Relaxed surfaces of NaTl4In5Se10 (R-3m)

Miller indices refer to the conventional cell with roughly a = 4.0 Å, c = 112.3 Å. A slab's termination, or an adsorbate's site, needn't be the most stable one. Unless it was free, the lattice is the bulk crystal's, which may come from another functional.

A (0001) slab (10 In, 2 Na, 20 Se and 8 Tl atoms), relaxed in r2SCAN+rVV10 with the first 30 atoms held:
40
Lattice="4.01 0 0 0 6.9455 0 0 0 52.2484" pbc="T T F"
Se 0 0 12.753
Se 2.005 3.473 12.753
Na 2.005 1.158 14.653
Na 0 4.63 14.653
Se 0 2.315 16.554
Se 2.005 5.788 16.554
In 0 0 18.087
In 2.005 3.473 18.087
Se 2.005 1.158 19.615
Se 0 4.63 19.615
Tl 0 2.315 21.897
Tl 2.005 5.788 21.897
Se 0 0 24.196
Se 2.005 3.473 24.196
In 2.005 1.158 25.722
In 0 4.63 25.722
Se 0 2.315 27.249
Se 2.005 5.788 27.249
Tl 0 0 29.544
Tl 2.005 3.473 29.544
Se 2.005 1.158 31.841
Se 0 4.63 31.841
In 0 2.315 33.368
In 2.005 5.788 33.368
Se 0 0 34.894
Se 2.005 3.473 34.894
Tl 2.005 1.158 37.191
Tl 0 4.63 37.191
Se 0 2.315 39.486
Se 2.005 5.788 39.486
Tl 0 6.906 7.754
Se 2.005 1.155 9.671
Se 0 4.614 9.695
In 2.005 5.768 11.175
In 0 2.322 11.261
In 0 6.937 40.971
In 2.005 3.493 41.058
Se 0 4.645 42.538
Se 2.005 1.161 42.561
Tl 0 2.35 44.49

A (0 1 -1 20) slab (20 In, 4 Na, 40 Se and 16 Tl atoms), relaxed in r2SCAN+rVV10:
80
Lattice="4.01 0 0 0 44.0101 0 0 0 24.3671" pbc="T T F"
Se 0 4.209 7.354
Se 0 13.143 7.374
Se 0 22.086 7.379
Se 0 31.041 7.407
Tl 2.005 6.966 7.635
Tl 2.005 15.915 7.647
Tl 2.005 24.858 7.648
Se 0 40.026 7.647
Tl 2.005 33.806 7.685
Na 2.005 42.307 7.793
Se 0 0.563 7.904
Se 0 9.506 7.901
Se 0 18.448 7.905
Se 0 27.4 7.912
In 2.005 2.534 8.002
In 2.005 11.469 8.019
In 2.005 20.412 8.025
In 2.005 29.361 8.045
Se 0 36.365 7.961
In 2.005 38.299 8.165
Tl 0 4.981 10.475
Tl 0 13.913 10.49
Tl 0 22.853 10.496
Tl 0 31.792 10.529
Na 0 40.409 10.597
In 0 0.519 10.651
Se 2.005 2.464 10.68
In 0 9.442 10.666
Se 2.005 11.385 10.7
In 0 18.378 10.672
Se 2.005 20.32 10.704
In 0 27.314 10.68
Se 2.005 29.253 10.721
In 0 36.234 10.739
Se 2.005 7.576 10.818
Se 2.005 16.509 10.823
Se 2.005 25.444 10.823
Se 2.005 34.351 10.834
Se 2.005 38.176 10.824
Se 2.005 42.657 10.821
Se 0 0.525 13.534
Se 0 9.432 13.544
Se 0 18.367 13.544
Se 0 27.299 13.55
Se 0 36.229 13.546
Se 0 40.71 13.543
Se 0 5.623 13.646
In 2.005 42.652 13.628
In 2.005 7.562 13.687
Se 0 14.556 13.663
In 2.005 16.497 13.695
Se 0 23.491 13.667
In 2.005 25.434 13.701
Se 0 32.412 13.687
In 2.005 34.356 13.716
Tl 2.005 3.083 13.838
Na 2.005 38.476 13.77
Tl 2.005 12.023 13.871
Tl 2.005 20.962 13.877
Tl 2.005 29.895 13.892
In 0 40.587 16.202
In 0 5.515 16.322
In 0 14.463 16.342
In 0 23.407 16.349
In 0 32.342 16.365
Se 2.005 42.521 16.406
Se 2.005 7.476 16.455
Se 2.005 16.428 16.462
Se 2.005 25.37 16.466
Se 2.005 34.313 16.463
Na 0 36.579 16.575
Tl 0 1.07 16.683
Tl 0 10.018 16.719
Tl 0 18.961 16.72
Tl 0 27.91 16.732
Se 2.005 38.86 16.72
Se 2.005 3.834 16.96
Se 2.005 12.79 16.988
Se 2.005 21.733 16.993
Se 2.005 30.667 17.013

A (0001) slab (5 In, 1 Na, 10 Se and 4 Tl atoms), relaxed in r2SCAN+rVV10 with the first 14 atoms held:
20
Lattice="4.01 0 0 -2.005 3.4728 0 0 0 49.952" pbc="T T F"
Tl 0 0 12.76
Se 2.005 1.158 15.055
In 0 2.315 16.582
Se 0 0 18.109
Tl 2.005 1.158 20.408
Se 0 2.315 22.69
In 0 0 24.217
Se 2.005 1.158 25.751
Na 0 2.315 27.651
Se 0 0 29.551
In 2.005 1.158 31.085
Se 0 2.315 32.612
Tl 0 0 34.894
Se 2.005 1.158 37.193
Se 0 0 7.758
In 2.005 1.158 9.082
Se 0 2.315 10.853
In 0 2.315 38.675
Se 0 0 40.373
Tl 2.005 1.158 42.327

A (0 1 -1 11) slab (20 In, 4 Na, 40 Se and 16 Tl atoms), relaxed in r2SCAN+rVV10 with the first 33 atoms held:
80
Lattice="4.01 0 0 2.005 39.5351 0 0 0 28.6209" pbc="T T F"
Tl 2.005 20.001 11.709
Se 2.005 6.205 11.906
In 4.01 31.228 11.86
Se 4.01 17.452 12.064
Tl 4.01 3.658 12.262
Se 2.005 29.403 12.462
Se 2.005 1.112 12.619
In 2.005 15.634 12.668
Na 4.01 27.231 12.946
In 2.005 38.829 13.223
Se 4.01 13.815 13.272
Se 2.005 25.06 13.43
Tl 2.005 11.27 13.629
Se 4.01 37.011 13.827
Se 4.01 8.723 13.985
In 4.01 23.235 14.031
Tl 2.005 34.462 14.183
Se 4.01 31.928 14.544
In 2.005 6.905 14.59
Se 2.005 21.416 14.635
Tl 4.01 18.883 14.996
In 2.005 30.11 15.148
Se 4.01 5.086 15.194
Se 2.005 16.334 15.352
Tl 2.005 2.539 15.55
Se 4.01 28.285 15.75
Se 2.005 39.529 15.907
In 4.01 14.516 15.956
Na 2.005 26.113 16.233
In 4.01 37.71 16.511
Se 2.005 12.697 16.56
Se 4.01 23.941 16.717
Tl 4.01 10.151 16.917
Se 4.01 10.754 7.247
Se 4.01 33.944 7.829
In 2.005 9.316 8.193
Tl 4.01 20.798 8.327
Se 4.01 7.337 8.613
Se 2.005 18.544 8.608
In 2.005 32.531 8.792
Tl 2.005 4.824 8.875
Se 4.01 30.53 9.247
Se 4.01 2.23 9.252
In 4.01 16.846 9.515
Na 2.005 28.376 9.609
Se 2.005 15.044 9.831
Tl 4.01 12.338 9.854
In 2.005 0.59 10.021
Se 4.01 26.061 9.991
Tl 4.01 35.634 10.421
Se 2.005 38.245 10.44
Se 2.005 9.889 10.845
In 2.005 24.501 10.833
In 4.01 7.996 11.235
Se 4.01 22.556 11.15
Se 2.005 33.099 11.436
Se 2.005 35.819 17.018
In 2.005 22.132 17.372
Tl 4.01 33.251 17.445
Se 2.005 7.545 17.526
In 4.01 5.604 17.785
Se 4.01 20.246 17.792
Se 2.005 30.774 18.062
In 4.01 28.815 18.346
Se 2.005 4.026 18.679
Tl 4.01 1.445 18.838
Se 4.01 15.1 18.797
Tl 2.005 17.799 18.782
In 2.005 13.293 19.111
Se 2.005 27.273 19.207
Se 4.01 38.294 19.269
Na 4.01 24.966 19.55
In 2.005 36.432 19.556
Se 4.01 11.6 20.021
Se 2.005 22.831 19.98
Tl 2.005 9.333 20.296
In 4.01 20.836 20.429
Se 4.01 34.842 20.581
Tl 2.005 32.548 20.804
Se 2.005 19.42 21.397

A (01-15) slab (15 In, 3 Na, 30 Se and 12 Tl atoms), relaxed in r2SCAN+rVV10 with the first 25 atoms held:
60
Lattice="4.01 0 0 2.005 37.8733 0 0 0 27.0315" pbc="T T F"
In 4.01 2.686 11.753
In 2.005 10.408 11.775
In 4.01 18.141 11.8
In 2.005 25.873 11.824
In 4.01 33.595 11.847
Se 2.005 0.993 12.662
Se 4.01 8.722 12.686
Se 2.005 16.455 12.71
Se 4.01 24.187 12.735
Se 2.005 31.909 12.758
Tl 2.005 6.274 13.479
Tl 4.01 14.008 13.503
Tl 2.005 21.742 13.528
Na 2.005 36.812 13.516
Tl 4.01 29.477 13.553
Se 4.01 3.842 14.274
Se 2.005 11.563 14.297
Se 4.01 19.296 14.321
Se 2.005 27.028 14.345
Se 4.01 34.757 14.369
In 2.005 2.155 15.185
In 4.01 9.877 15.207
In 2.005 17.61 15.232
In 4.01 25.342 15.256
In 2.005 33.064 15.279
Se 4.01 4.473 7.243
Se 2.005 27.82 7.339
Se 4.01 20.137 7.371
In 2.005 3.236 8.466
In 4.01 26.539 8.53
In 2.005 18.914 8.55
Se 4.01 1.445 9.336
Se 4.01 17.022 9.327
Se 2.005 24.754 9.352
Tl 4.01 6.459 9.457
Tl 2.005 29.718 9.598
Tl 4.01 22.213 9.687
Tl 2.005 14.614 10.037
Na 4.01 37.194 10.099
Se 4.01 11.82 10.689
Se 2.005 34.954 10.692
Se 2.005 4.471 10.883
Se 4.01 27.69 11.003
Se 2.005 19.929 11.097
Se 2.005 8.105 16.09
Se 4.01 31.287 16.165
Se 4.01 0.792 16.341
Se 4.01 16.281 16.398
Tl 4.01 21.799 16.68
Se 2.005 24.133 16.655
Tl 2.005 13.531 16.859
Na 4.01 36.442 16.928
Tl 4.01 6.117 17.508
Tl 2.005 29.313 17.59
Se 4.01 11.132 17.651
Se 2.005 34.316 17.695
In 2.005 9.342 18.503
In 4.01 32.534 18.57
Se 4.01 8.106 19.726
Se 2.005 31.297 19.8
